Relaxed structures from a DFT study of a stack of monoclinic ZrO2(010) between TiN(001) electrodes

They can include metastable forms and reference structures, such as a clean host or a free molecule. Learned potentials proposed many of the starting structures, and made any amorphous part.

A periodic cell (N60O112Ti60Zr56), relaxed in r2SCAN:
288
Lattice="10.6607 0 0 3.6445 10.1684 0 0.1102 0.0105 29.9772" pbc="T T T"
Ti 9.614 1.456 0.022
Ti 5.587 2.362 0.03
N 5.873 4.399 0.046
N 12.354 5.229 0.044
Ti 10.274 5.701 0.031
N 8.226 6.085 0
Ti 4.479 8.949 0.043
Ti 3.173 0.584 0.077
N 7.599 1.878 0.067
Ti 7.904 3.986 0.097
Ti 3.796 4.83 0.051
Ti 6.186 6.485 0.053
Ti 12.65 7.255 0.082
N 10.62 7.769 0.067
Ti 8.552 8.129 0.084
N 6.481 8.627 0.063
Ti 10.885 9.936 0.101
Ti 10.002 3.528 2.044
Ti 5.224 0.159 2.11
N 3.147 0.586 2.098
Ti 1.074 0.997 2.062
N 9.672 1.426 2.094
N 5.531 2.283 2.111
Ti 3.452 2.719 2.102
N 1.398 3.113 2.079
N 7.934 3.971 2.105
N 3.776 4.817 2.112
Ti 12.366 5.228 2.132
N 10.3 5.655 2.117
N 6.166 6.508 2.118
Ti 4.097 6.925 2.134
N 12.689 7.35 2.127
Ti 10.627 7.764 2.145
N 8.553 8.206 2.134
Ti 6.476 8.629 2.136
N 4.409 9.047 2.096
Ti 12.994 9.483 2.062
N 10.934 9.897 2.147
Ti 7.611 1.857 2.155
Ti 5.842 4.39 2.15
Ti 8.234 6.095 2.158
N 5.218 0.159 4.215
Ti 3.14 0.587 4.187
N 1.08 1.003 4.191
Ti 9.682 1.424 4.212
N 7.606 1.849 4.238
Ti 5.532 2.278 4.224
N 3.463 2.699 4.198
Ti 1.384 3.12 4.234
N 9.991 3.539 4.223
Ti 7.938 3.957 4.239
N 5.855 4.388 4.236
Ti 3.777 4.811 4.213
N 12.372 5.236 4.241
Ti 10.31 5.645 4.24
N 8.238 6.082 4.234
Ti 6.168 6.504 4.228
N 4.098 6.933 4.214
Ti 12.683 7.364 4.228
Ti 8.558 8.207 4.23
N 6.481 8.631 4.225
Ti 4.395 9.067 4.212
N 13.004 9.477 4.228
Ti 10.955 9.894 4.242
N 10.619 7.778 4.253
Ti 5.212 0.166 6.305
N 3.147 0.579 6.318
Ti 1.082 1.014 6.312
N 9.674 1.424 6.345
Ti 7.597 1.825 6.324
Ti 3.47 2.675 6.289
N 1.399 3.12 6.327
N 7.921 3.954 6.326
Ti 5.854 4.394 6.348
N 3.787 4.816 6.306
N 10.307 5.658 6.343
Ti 8.245 6.078 6.312
N 6.17 6.515 6.315
Ti 4.094 6.949 6.29
N 12.691 7.363 6.336
N 8.546 8.205 6.335
Ti 6.486 8.631 6.317
N 4.415 9.063 6.32
N 10.933 9.895 6.339
N 5.536 2.269 6.35
Ti 9.986 3.541 6.406
Ti 12.382 5.243 6.373
Ti 10.615 7.778 6.381
Ti 13.011 9.479 6.389
N 5.21 0.153 8.402
Ti 3.167 0.603 8.437
N 1.078 1.031 8.417
Ti 9.668 1.423 8.409
Ti 5.488 2.219 8.434
N 3.472 2.689 8.385
Ti 1.475 3.059 8.375
Ti 7.886 3.933 8.374
Ti 3.828 4.82 8.351
Ti 10.238 5.655 8.392
N 8.244 6.067 8.389
Ti 6.171 6.543 8.375
N 4.109 6.951 8.366
Ti 12.781 7.387 8.39
Ti 8.482 8.233 8.385
Ti 4.48 9.055 8.377
Ti 10.87 9.942 8.381
N 7.582 1.813 8.476
N 5.86 4.391 8.473
N 12.398 5.26 8.501
N 10.6 7.774 8.513
N 6.484 8.631 8.512
N 9.976 3.541 8.582
N 13.038 9.485 8.57
O 3.046 0.477 10.41
O 3.875 4.814 10.417
O 6.224 6.536 10.418
O 1.371 3.234 10.47
O 7.829 3.702 10.541
O 4.498 9.095 10.461
O 11.04 9.773 10.465
O 5.59 2.391 10.605
O 12.616 7.45 10.637
O 8.441 8.209 10.57
O 9.489 1.46 10.67
Zr 5.869 4.564 10.688
Zr 2.012 5.331 10.687
O 10.465 5.615 10.669
Zr 10.36 7.766 10.679
Zr 9.828 3.611 10.777
Zr 13.246 9.48 10.831
Zr 6.439 8.497 10.999
Zr 7.214 1.515 11.267
Zr 1.805 1.49 11.532
O 10.803 3.07 12.645
O 0.542 0.366 12.712
O 5.474 4.733 12.734
O 6.812 9.791 12.748
O 12.305 9.939 12.716
O 6.034 0.509 12.773
O 2.42 5.293 12.781
O 5.357 7.583 12.766
O 10.577 7.633 12.777
O 8.301 5.193 12.858
O 2.826 2.375 12.993
O 7.975 2.456 13.009
Zr 9.722 1.428 13.689
Zr 4.158 6.121 13.71
Zr 4.416 1.188 13.76
Zr 9.435 6.351 13.931
Zr 1.476 3.857 14.096
Zr 6.948 4.116 14.05
Zr 10.844 9.313 14.07
Zr 5.492 9.107 14.178
O 4.976 2.884 14.718
O 3.789 7.925 14.744
O 9.058 8.147 14.744
O 10.829 5.347 15.043
O 10.325 2.818 15.09
O 8.654 0.37 15.233
O 5.458 5.381 15.227
O 3.343 0.293 15.27
O 2.832 5.268 15.264
O 0.674 0.25 15.356
O 5.989 0.334 15.38
O 8.112 5.411 15.378
O 2.252 2.843 15.617
O 11.799 8.021 15.557
O 7.491 2.951 15.695
O 6.484 8.008 15.659
Zr 4.031 3.875 16.271
Zr 13.567 9.078 16.254
Zr 9.255 3.887 16.409
Zr 8.255 9.111 16.367
Zr 11.967 6.281 16.706
Zr 2 1.146 16.801
Zr 7.336 1.194 16.806
Zr 6.599 6.274 16.782
O 2.973 7.343 17.397
O 8.311 7.365 17.45
O 3.828 2.197 17.458
O 9.078 2.236 17.568
O 10.51 4.915 17.73
O 5.164 4.869 17.79
O 4.225 9.919 17.848
O 2.499 4.868 17.901
O 12.231 9.949 17.905
O 6.887 9.957 17.935
O 9.562 9.953 17.881
O 7.833 4.885 17.961
O 1.099 2.256 18.221
O 10.992 7.333 18.242
O 6.441 2.269 18.278
O 5.636 7.308 18.294
Zr 3.887 6.237 18.901
Zr 9.254 6.267 18.928
Zr 10.048 1.126 18.977
Zr 4.723 1.181 18.991
Zr 6.519 4.007 19.394
Zr 11.866 3.984 19.356
Zr 5.642 9.048 19.392
Zr 10.971 9.074 19.396
O 4.758 2.936 20.057
O 10.109 2.895 20.057
O 3.878 7.977 20.065
O 9.231 7.987 20.098
O 2.609 5.396 20.436
O 10.618 5.369 20.426
O 0.801 0.275 20.488
O 3.462 0.272 20.5
O 6.123 0.29 20.529
O 8.779 0.27 20.513
O 5.275 5.39 20.5
O 7.956 5.394 20.46
O 2.124 2.897 20.809
O 7.397 2.908 20.879
O 6.587 8.01 20.899
O 11.853 7.998 20.905
Zr 9.168 3.937 21.501
Zr 3.836 3.996 21.522
Zr 13.638 9.006 21.536
Zr 8.325 9.041 21.582
Zr 2.083 1.152 21.988
Zr 11.859 6.229 21.98
Zr 6.567 6.267 22.003
Zr 7.357 1.229 22.093
O 3.792 2.299 22.653
O 9.092 2.263 22.701
O 2.842 7.352 22.722
O 8.26 7.363 22.826
O 10.474 4.794 22.929
O 4.205 9.929 22.984
O 9.502 10.069 23.021
O 2.459 4.822 23.093
O 5.133 4.844 23.061
O 7.768 4.848 23.101
O 1.021 2.268 23.315
O 5.459 7.358 23.321
O 6.859 10.109 23.367
O 10.868 7.275 23.473
O 12.122 10.091 23.473
O 6.425 2.343 23.565
Zr 9.262 5.963 24.124
Zr 10.14 1.187 24.152
Zr 3.826 6.212 24.153
Zr 4.701 1.424 24.264
Zr 10.593 9.021 24.537
Zr 12.044 3.801 24.633
Zr 5.508 8.964 24.581
Zr 6.378 4.215 24.699
O 2.759 2.607 25.482
O 10.234 2.644 25.525
O 10.639 5.012 25.548
O 4.007 7.793 25.497
O 5.629 0.079 25.616
O 0.839 0.293 25.593
O 5.179 5.546 25.618
O 2.39 5.648 25.608
O 5.187 2.882 25.654
O 7.94 5.236 25.679
O 9.63 7.4 25.654
O 6.893 8.294 25.807
O 11.957 8.677 25.967
Zr 11.506 6.644 26.535
Zr 7.824 6.994 26.908
Zr 3.787 2.986 27.316
Zr 4.311 6.749 27.297
Zr 10.181 3.623 27.426
Zr 1.31 0.827 27.595
Zr 5.425 0.172 27.724
O 3.343 0.834 27.727
O 9.909 1.335 27.846
O 1.5 3.001 27.833
Zr 12.892 9.447 27.767
O 10.384 5.645 27.931
O 12.93 7.295 27.928
O 4.388 9.009 27.921
O 5.549 2.212 28.026
O 3.865 4.863 27.955
O 6.197 6.581 27.984
O 8.708 8.337 28.044
O 11.024 10.063 28.023
N 10.084 3.559 29.823
N 1.21 0.971 29.859
N 3.569 2.74 29.918
N 4.211 6.925 29.929
N 13.083 9.467 29.914
N 5.318 0.177 29.965
Ti 1.484 3.215 29.958

A periodic cell (N60O112Ti60Zr56, net moment 0.6 μB), relaxed in r2SCAN:
288
Lattice="10.6607 0 0 3.6445 10.1684 0 0.1102 0.0105 29.9772" pbc="T T T"
Ti 9.614 1.461 0.021
Ti 5.582 2.362 0.033
N 5.871 4.399 0.049
Ti 3.796 4.832 0.049
N 12.355 5.229 0.045
Ti 10.271 5.699 0.03
N 8.226 6.084 0.002
Ti 4.478 8.95 0.042
Ti 3.171 0.583 0.077
N 7.599 1.879 0.069
Ti 7.907 3.983 0.099
Ti 6.186 6.484 0.056
Ti 12.649 7.253 0.083
N 10.619 7.769 0.066
Ti 8.551 8.132 0.085
N 6.48 8.628 0.063
Ti 10.883 9.933 0.101
Ti 5.222 0.159 2.11
N 3.146 0.587 2.099
Ti 1.073 0.994 2.062
N 9.671 1.426 2.095
N 5.53 2.283 2.112
Ti 3.45 2.72 2.104
N 1.395 3.114 2.08
Ti 10 3.529 2.055
N 7.929 3.971 2.111
Ti 5.846 4.389 2.149
N 3.776 4.817 2.112
Ti 12.361 5.229 2.133
N 10.298 5.655 2.118
N 6.165 6.508 2.119
Ti 4.096 6.924 2.134
N 12.687 7.35 2.128
Ti 10.626 7.765 2.145
N 8.551 8.206 2.135
Ti 6.475 8.63 2.136
N 4.408 9.046 2.096
Ti 12.993 9.484 2.062
N 10.933 9.898 2.147
Ti 7.61 1.856 2.155
Ti 8.234 6.095 2.157
N 5.217 0.159 4.216
Ti 3.139 0.586 4.189
N 1.079 1.003 4.192
Ti 9.679 1.423 4.214
N 7.604 1.849 4.239
Ti 5.531 2.278 4.224
N 3.463 2.698 4.199
Ti 1.382 3.12 4.226
N 9.989 3.54 4.227
Ti 7.936 3.958 4.236
N 5.852 4.389 4.237
Ti 3.775 4.811 4.216
N 12.37 5.236 4.241
Ti 10.308 5.647 4.241
N 8.236 6.083 4.235
Ti 6.167 6.504 4.228
N 4.097 6.933 4.215
Ti 12.681 7.364 4.227
Ti 8.556 8.207 4.23
N 6.48 8.631 4.225
Ti 4.394 9.067 4.213
N 13.003 9.477 4.228
Ti 10.953 9.893 4.242
N 10.618 7.778 4.254
Ti 5.21 0.167 6.305
N 3.146 0.578 6.318
Ti 1.08 1.015 6.313
N 9.672 1.424 6.345
Ti 7.596 1.826 6.326
Ti 3.468 2.676 6.288
N 1.398 3.12 6.326
N 7.92 3.955 6.326
Ti 5.853 4.393 6.348
N 3.785 4.816 6.306
N 10.305 5.658 6.343
Ti 8.244 6.077 6.314
N 6.169 6.515 6.316
Ti 4.093 6.949 6.29
N 12.69 7.362 6.337
N 8.545 8.205 6.336
Ti 6.485 8.631 6.318
N 4.414 9.063 6.321
N 10.932 9.895 6.339
N 5.535 2.269 6.351
Ti 9.984 3.541 6.405
Ti 12.381 5.243 6.373
Ti 10.613 7.779 6.382
Ti 13.01 9.477 6.39
Ti 3.826 4.819 8.35
N 5.209 0.153 8.402
Ti 3.165 0.604 8.436
N 1.077 1.031 8.418
Ti 9.667 1.423 8.407
Ti 5.488 2.218 8.434
N 3.47 2.69 8.384
Ti 1.473 3.059 8.376
Ti 7.884 3.931 8.375
Ti 10.236 5.654 8.392
N 8.242 6.067 8.39
Ti 6.171 6.543 8.375
N 4.108 6.951 8.366
Ti 12.78 7.388 8.39
Ti 8.481 8.233 8.386
Ti 4.479 9.054 8.377
Ti 10.868 9.942 8.381
N 7.581 1.813 8.479
N 5.859 4.391 8.473
N 12.398 5.26 8.501
N 10.599 7.774 8.513
N 6.483 8.63 8.513
N 9.976 3.541 8.58
N 13.037 9.485 8.57
O 3.048 0.477 10.41
O 3.874 4.813 10.416
O 6.222 6.536 10.418
O 1.371 3.233 10.47
O 7.829 3.702 10.542
O 4.497 9.097 10.462
O 11.039 9.773 10.466
O 5.589 2.391 10.606
O 12.615 7.45 10.637
O 8.441 8.209 10.57
O 9.488 1.461 10.672
Zr 5.868 4.564 10.689
Zr 2.012 5.331 10.687
O 10.465 5.614 10.67
Zr 10.359 7.766 10.679
Zr 9.828 3.61 10.775
Zr 13.244 9.48 10.828
Zr 6.439 8.497 10.999
Zr 7.214 1.516 11.267
Zr 1.806 1.489 11.531
O 10.802 3.071 12.645
O 0.544 0.368 12.716
O 5.473 4.733 12.734
O 6.813 9.79 12.748
O 12.306 9.939 12.716
O 6.035 0.508 12.772
O 2.42 5.293 12.78
O 5.356 7.583 12.766
O 10.578 7.633 12.777
O 8.298 5.196 12.859
O 2.826 2.375 12.992
O 7.973 2.456 13.01
Zr 9.721 1.429 13.688
Zr 4.158 6.121 13.71
Zr 4.416 1.188 13.758
Zr 9.435 6.35 13.931
Zr 1.476 3.857 14.095
Zr 6.947 4.116 14.051
Zr 10.846 9.313 14.069
Zr 5.492 9.108 14.177
O 4.976 2.884 14.718
O 3.79 7.925 14.745
O 9.06 8.147 14.744
O 10.829 5.347 15.043
O 10.325 2.817 15.089
O 8.655 0.37 15.233
O 5.459 5.381 15.227
O 3.344 0.293 15.269
O 2.832 5.269 15.264
O 0.676 0.249 15.359
O 5.991 0.333 15.38
O 8.113 5.411 15.378
O 2.253 2.843 15.618
O 11.801 8.02 15.557
O 7.492 2.951 15.695
O 6.486 8.008 15.659
Zr 4.032 3.875 16.271
Zr 13.568 9.078 16.254
Zr 9.257 3.887 16.408
Zr 8.256 9.111 16.367
Zr 11.968 6.281 16.705
Zr 2.002 1.146 16.801
Zr 7.338 1.194 16.806
Zr 6.6 6.274 16.781
O 2.974 7.342 17.397
O 3.83 2.197 17.458
O 8.313 7.365 17.45
O 9.08 2.236 17.568
O 10.512 4.915 17.73
O 5.166 4.868 17.79
O 4.227 9.919 17.85
O 2.501 4.868 17.9
O 12.233 9.949 17.905
O 6.889 9.957 17.935
O 9.564 9.953 17.88
O 7.835 4.885 17.961
O 1.101 2.256 18.221
O 10.993 7.333 18.242
O 6.443 2.269 18.279
O 5.638 7.308 18.294
Zr 3.889 6.236 18.901
Zr 9.255 6.267 18.928
Zr 10.05 1.126 18.976
Zr 4.725 1.181 18.99
Zr 6.521 4.007 19.394
Zr 11.868 3.984 19.356
Zr 5.644 9.047 19.391
Zr 10.973 9.074 19.396
O 4.76 2.936 20.056
O 10.11 2.895 20.057
O 3.88 7.976 20.064
O 9.233 7.986 20.098
O 2.611 5.396 20.435
O 10.62 5.368 20.427
O 0.803 0.275 20.488
O 3.465 0.272 20.5
O 6.125 0.29 20.529
O 8.781 0.27 20.513
O 5.277 5.39 20.5
O 7.958 5.393 20.46
O 2.127 2.896 20.808
O 7.398 2.908 20.879
O 6.59 8.01 20.899
O 11.856 7.998 20.904
Zr 9.17 3.937 21.5
Zr 3.838 3.996 21.52
Zr 13.64 9.006 21.535
Zr 8.327 9.041 21.581
Zr 2.086 1.151 21.987
Zr 11.861 6.229 21.979
Zr 6.568 6.267 22.003
Zr 7.359 1.228 22.092
O 3.796 2.298 22.651
O 9.095 2.262 22.701
O 2.843 7.352 22.721
O 8.262 7.363 22.826
O 10.476 4.794 22.93
O 4.208 9.928 22.983
O 9.505 10.068 23.021
O 2.461 4.821 23.091
O 5.135 4.845 23.061
O 7.77 4.848 23.101
O 1.023 2.268 23.312
O 5.461 7.359 23.321
O 6.861 10.11 23.368
O 10.869 7.276 23.471
O 12.124 10.091 23.473
O 6.428 2.343 23.566
Zr 10.143 1.184 24.148
Zr 9.263 5.964 24.122
Zr 3.829 6.213 24.153
Zr 4.703 1.425 24.264
Zr 10.594 9.021 24.538
Zr 12.048 3.802 24.627
Zr 5.513 8.963 24.584
Zr 6.38 4.214 24.701
O 2.762 2.61 25.477
O 10.237 2.645 25.517
O 10.643 5.01 25.55
O 4.009 7.793 25.498
O 5.629 0.078 25.616
O 0.844 0.296 25.591
O 5.182 5.546 25.618
O 2.39 5.65 25.605
O 5.188 2.882 25.654
O 7.946 5.232 25.679
O 9.633 7.399 25.653
O 6.897 8.285 25.805
O 11.958 8.676 25.967
Zr 11.508 6.645 26.536
Zr 7.829 6.99 26.912
Zr 3.784 2.986 27.316
Zr 4.315 6.751 27.299
Zr 10.166 3.633 27.405
Zr 1.304 0.835 27.593
Zr 5.423 0.174 27.726
O 3.34 0.835 27.724
O 9.903 1.331 27.844
O 1.49 3 27.829
Zr 12.891 9.447 27.771
O 10.371 5.65 27.927
O 12.93 7.292 27.929
O 4.388 9.01 27.921
O 5.547 2.215 28.026
O 3.864 4.864 27.954
O 6.2 6.578 27.985
O 8.707 8.339 28.044
O 11.021 10.062 28.024
N 10.083 3.559 29.82
N 1.208 0.971 29.86
N 3.567 2.74 29.914
N 4.211 6.925 29.928
N 13.082 9.468 29.915
N 5.316 0.177 29.965
Ti 1.495 3.215 29.972
